Relaxed structures: F-43m SiC(110) on F-43m TiPtGe(110)

2 cells of SiC(110) on 1 of TiPtGe(110), with [001] along [1-10]; the film is strained by −3.5% and −3.5% in the plane and +1.3% along its normal. The learned potential PET-MAD placed the film on the substrate, for up to three pairs of terminations. DFT then relaxed up to 6 Å on each side of the interface, with the rest of the substrate held and the rest of the film rigid, and the same atoms of each slab alone.

The interface (24 C, 11 Ge, 11 Pt, 24 Si and 11 Ti atoms), relaxed in r2SCAN+rVV10:
81
Lattice="4.1981 0 0 0 5.937 0 0 0 53.76" pbc="T T F"
Ge 0.001 2.986 6.775
Pt 2.1 4.435 6.94
Ti 0.003 5.911 6.867
Ge 2.1 0.022 8.935
Pt 4.197 1.472 8.931
Ti 2.1 2.956 8.896
Ti 0.001 0.004 11.015
Ge 0 2.973 11.016
Pt 2.098 4.459 11
Ge 2.099 0 13.1
Pt 0 1.484 13.1
Ti 2.099 2.969 13.1
Ti 0 0 15.199
Ge 0 2.969 15.199
Pt 2.099 4.453 15.199
Ge 2.099 0 17.298
Pt 0 1.484 17.298
Ti 2.099 2.969 17.298
Ti 0 0 19.397
Ge 0 2.969 19.397
Pt 2.099 4.453 19.397
Ge 2.099 0 21.496
Pt 0 1.484 21.496
Ti 2.099 2.969 21.496
Ti 4.197 0.041 23.616
Ge 0 2.993 23.586
Pt 2.098 4.47 23.577
Ge 2.103 0.084 25.629
Pt 0.009 1.556 25.729
Ti 2.108 3.006 25.687
Pt 2.185 4.52 27.633
Ge 4.179 3.007 27.824
Ti 4.197 5.92 27.933
Si 1.623 0.982 29.832
C 0.552 2.495 29.758
Si 1.536 4.053 29.855
C 0.451 5.526 29.918
Si 3.686 2.519 31.334
C 2.607 1.054 31.4
C 2.607 4.004 31.375
Si 3.656 5.505 31.416
Si 1.562 1.052 32.945
C 0.493 2.534 32.921
Si 1.572 4.011 32.939
C 0.499 5.497 32.958
C 2.596 1.05 34.498
Si 3.67 2.534 34.49
C 2.595 4.017 34.498
Si 3.669 5.501 34.504
Si 1.571 1.05 36.056
C 0.496 2.534 36.056
Si 1.571 4.019 36.056
C 0.496 5.503 36.056
C 2.595 1.05 37.614
Si 3.67 2.534 37.614
C 2.595 4.019 37.614
Si 3.67 5.503 37.614
Si 1.571 1.05 39.172
C 0.496 2.534 39.172
Si 1.571 4.019 39.172
C 0.496 5.503 39.172
C 2.595 1.05 40.73
Si 3.67 2.534 40.73
C 2.595 4.019 40.73
Si 3.67 5.503 40.73
Si 1.573 1.05 42.288
C 0.499 2.534 42.279
Si 1.573 4.018 42.288
C 0.499 5.503 42.279
C 2.591 1.05 43.849
Si 3.667 2.534 43.821
C 2.591 4.018 43.849
Si 3.667 5.502 43.821
Si 1.575 1.049 45.444
C 0.515 2.534 45.395
Si 1.575 4.018 45.444
C 0.515 5.502 45.395
Si 3.455 2.535 46.728
Si 3.455 5.503 46.728
C 2.594 1.049 46.991
C 2.594 4.018 46.991

The strained slab of F-43m SiC(110) alone (24 C and 24 Si atoms), relaxed in r2SCAN+rVV10:
48
Lattice="4.1981 0 0 0 5.937 0 0 0 30.24" pbc="T T F"
C 0.477 2.591 6.494
C 0.477 5.559 6.494
Si 1.366 1.107 6.759
Si 1.365 4.075 6.759
C 2.611 1.107 8.1
Si 3.673 2.591 8.051
C 2.61 4.075 8.1
Si 3.673 5.559 8.051
Si 1.566 1.106 9.679
C 0.489 2.59 9.655
Si 1.564 4.075 9.679
C 0.488 5.56 9.655
C 2.598 1.106 11.227
Si 3.673 2.591 11.22
C 2.597 4.074 11.227
Si 3.673 5.558 11.22
Si 1.57 1.107 12.784
C 0.495 2.591 12.784
Si 1.57 4.075 12.784
C 0.495 5.559 12.784
C 2.594 1.107 14.342
Si 3.669 2.591 14.342
C 2.594 4.075 14.342
Si 3.669 5.559 14.342
Si 1.57 1.107 15.9
C 0.495 2.591 15.9
Si 1.57 4.075 15.9
C 0.495 5.559 15.9
C 2.594 1.107 17.458
Si 3.669 2.591 17.458
C 2.594 4.075 17.458
Si 3.669 5.559 17.458
Si 1.572 1.106 19.016
C 0.498 2.591 19.008
Si 1.572 4.075 19.016
C 0.498 5.559 19.008
Si 3.667 2.591 20.549
Si 3.667 5.559 20.549
C 2.59 1.106 20.576
C 2.59 4.075 20.576
C 0.514 2.59 22.122
C 0.514 5.559 22.122
Si 1.575 1.106 22.172
Si 1.575 4.074 22.172
Si 3.454 2.591 23.456
Si 3.454 5.56 23.456
C 2.593 1.106 23.719
C 2.593 4.074 23.719
